Relaxed structures from a DFT study of one He atom in amorphous GeS2

They can include metastable forms, forms that only their symmetry keeps from distorting, and reference structures, such as a clean host or a free molecule. Many lattices were held, and may come from another functional. Learned potentials proposed many of the starting structures, and made any amorphous part.

A cell of the film with one added He (34 Ge, 1 He and 68 S atoms), relaxed in r2SCAN+rVV10:
103
Lattice="13.7177 0.3392 -0.3942 0.3244 13.7285 0.0822 -0.3886 0.0841 14.7193" pbc="T T T"
Ge 4.33 10.224 -0.05
S 10.063 8.071 0.106
S 12.781 10.087 0.098
S 13.072 2.547 0.17
S 2.197 10.756 0.265
Ge 4.959 7.482 0.396
S 2.904 6.569 0.626
S 6.876 6.4 0.726
S 10.303 4.465 0.895
Ge 8.674 13.198 0.942
Ge 8.624 3.056 1.215
S 13.044 6.636 1.268
S 2.534 0.434 1.417
S 9.93 1.052 1.424
S 4.503 3.473 1.436
Ge 11.892 8.56 1.369
S 9.395 11.192 1.356
S 6.474 0.432 1.612
S 5.178 9.228 1.764
S 13.28 13.025 2.143
Ge 0.461 1.059 2.316
Ge 3.397 5.203 2.288
S 11.162 3.915 2.664
S 7.606 3.666 3.091
S 9.274 6.822 3.348
Ge 11.637 13.806 3.293
S 1.641 4.343 3.371
S 11.793 9.276 3.48
Ge 0.385 6.162 3.623
S 4.876 6.169 3.67
Ge 6.39 0.278 3.822
Ge 9.428 4.688 3.909
S 4.572 1.501 4.164
S 1.554 7.995 4.16
S 6.167 11.877 4.181
S 10.513 12.133 4.222
Ge 11.044 7.469 4.54
S 11.877 1.714 4.622
S 12.703 6.013 4.91
Ge 3.545 7.403 5.006
S 8.055 1.088 5.08
S 3.926 9.662 5.299
Ge 9.444 13.031 5.957
S 9.667 4.367 6.101
S 6.827 6.849 6.236
S 0.238 12.077 6.309
Ge 12.384 0.433 6.392
Ge 4.641 1.75 6.364
Ge 6.23 11.847 6.386
S 10.214 8.044 6.529
S 2.487 2.218 6.66
S 6.115 3.42 6.798
S 3.326 6.226 6.897
Ge 8.865 6.302 6.947
S 8.334 11.404 7.01
S 4.879 10.138 7.06
Ge 5.397 5.481 7.314
He 0.382 6.921 7.646
S 10.828 13.664 7.555
S 5.866 13.76 7.583
S 13.313 1.732 7.945
Ge 0.969 11.595 8.368
Ge 1.814 1.095 8.465
S 1.545 9.457 8.506
S 2.81 12.738 8.826
S 13.407 5.027 9.04
S 10.383 3.143 9.134
S 9.066 6.296 9.161
S 5.379 5.877 9.514
S 12.034 8.465 9.526
S 13.131 11.987 9.596
S 2.647 2.366 10.067
Ge 7.389 5.211 10.208
Ge 0.031 9.524 10.159
S 7.147 2.992 10.404
Ge 12.037 3.917 10.403
Ge 13.016 6.696 10.465
S 9.462 13.706 10.488
Ge 9.207 2.187 10.748
S 12.972 2.063 11.204
S 1.291 7.051 11.646
S 11.644 5.587 11.846
Ge 2.286 1.654 12.173
S 7.9 6.18 12.176
S 0.882 9.007 12.153
S 9.641 10.668 12.262
Ge 9.826 12.881 12.524
S 1.653 13.406 12.577
S 4.52 5.177 12.718
S 9.887 2.797 12.773
S 4.322 1.64 13.117
Ge 11.826 1.723 13.114
Ge 11.334 9.019 13.083
S 4.342 8.665 13.199
S 1.514 3.465 13.265
S 11.808 13.238 13.421
S 7.928 13.561 13.497
Ge 6.519 5.212 13.625
Ge 3.603 3.563 13.981
S 6.939 3.063 14.142
S 4.75 12.263 14.114
Ge 8.177 10.039 14.241
Ge 2.61 12.88 14.543

A cell of the film with one added He (34 Ge, 1 He and 68 S atoms), relaxed in r2SCAN+rVV10:
103
Lattice="13.7177 0.3392 -0.3942 0.3244 13.7285 0.0822 -0.3886 0.0841 14.7193" pbc="T T T"
S 13.059 2.559 0.132
S 10.059 8.086 0.099
S 12.783 10.096 0.085
S 2.178 10.78 0.288
Ge 4.928 7.498 0.372
S 2.881 6.575 0.613
S 6.853 6.426 0.691
S 10.307 4.493 0.871
Ge 8.653 13.217 0.91
Ge 8.621 3.091 1.185
S 13.033 6.648 1.272
S 9.385 11.213 1.325
S 2.518 0.465 1.401
S 9.912 1.075 1.383
S 4.488 3.489 1.408
Ge 11.887 8.577 1.36
S 6.455 0.447 1.587
S 5.163 9.239 1.744
S 13.26 13.044 2.11
Ge 0.439 1.079 2.29
Ge 3.39 5.216 2.274
S 11.165 3.93 2.639
S 7.607 3.694 3.063
S 9.293 6.84 3.328
Ge 11.611 13.827 3.252
S 1.638 4.36 3.37
S 11.792 9.302 3.467
Ge 0.386 6.184 3.62
S 4.876 6.187 3.644
Ge 6.368 0.294 3.798
Ge 9.433 4.704 3.885
S 4.558 1.528 4.143
S 1.565 8.02 4.115
S 6.135 11.895 4.163
S 10.48 12.158 4.18
Ge 11.052 7.494 4.532
S 11.853 1.733 4.583
S 12.732 6.07 4.941
Ge 3.545 7.422 4.981
S 8.025 1.107 5.062
S 3.901 9.678 5.312
Ge 9.425 13.052 5.925
S 9.671 4.382 6.075
S 6.831 6.849 6.19
S 0.19 12.082 6.24
Ge 12.36 0.449 6.348
Ge 4.625 1.759 6.346
Ge 6.218 11.859 6.368
S 10.204 8.07 6.509
S 2.469 2.21 6.644
S 6.101 3.425 6.798
S 3.324 6.239 6.867
Ge 8.866 6.317 6.918
S 8.325 11.419 6.978
S 4.903 10.128 7.051
Ge 5.399 5.497 7.286
S 10.805 13.694 7.519
S 5.833 13.764 7.57
S 13.297 1.731 7.91
Ge 0.902 11.565 8.294
Ge 1.79 1.053 8.427
S 1.396 9.4 8.435
S 2.764 12.679 8.752
S 10.364 3.138 9.102
S 13.355 5.103 9.057
S 9.091 6.302 9.13
S 5.422 5.94 9.477
S 11.921 8.482 9.532
S 13.065 12.015 9.519
Ge 13.635 9.884 9.723
He 2.59 5.341 9.879
S 2.649 2.301 10.034
Ge 7.409 5.237 10.183
S 7.134 3.021 10.386
Ge 11.994 3.938 10.383
Ge 12.911 6.741 10.511
S 9.437 13.709 10.457
Ge 9.185 2.191 10.718
S 12.956 2.09 11.171
S 11.551 5.574 11.85
S 1.125 7.139 11.812
S 0.734 9.134 12.148
Ge 2.267 1.651 12.154
S 7.889 6.21 12.156
S 9.644 10.67 12.241
Ge 9.81 12.886 12.494
S 1.616 13.416 12.578
S 9.864 2.791 12.746
S 4.501 5.189 12.683
S 4.301 1.652 13.101
Ge 11.813 1.73 13.08
Ge 11.344 9.03 13.07
S 1.497 3.482 13.217
S 4.282 8.685 13.18
S 11.797 13.245 13.382
S 7.91 13.569 13.463
Ge 6.498 5.236 13.593
Ge 3.582 3.581 13.953
S 6.928 3.089 14.119
S 4.723 12.278 14.094
Ge 8.175 10.042 14.22
Ge 2.587 12.897 14.538
Ge 3.914 10.326 14.66
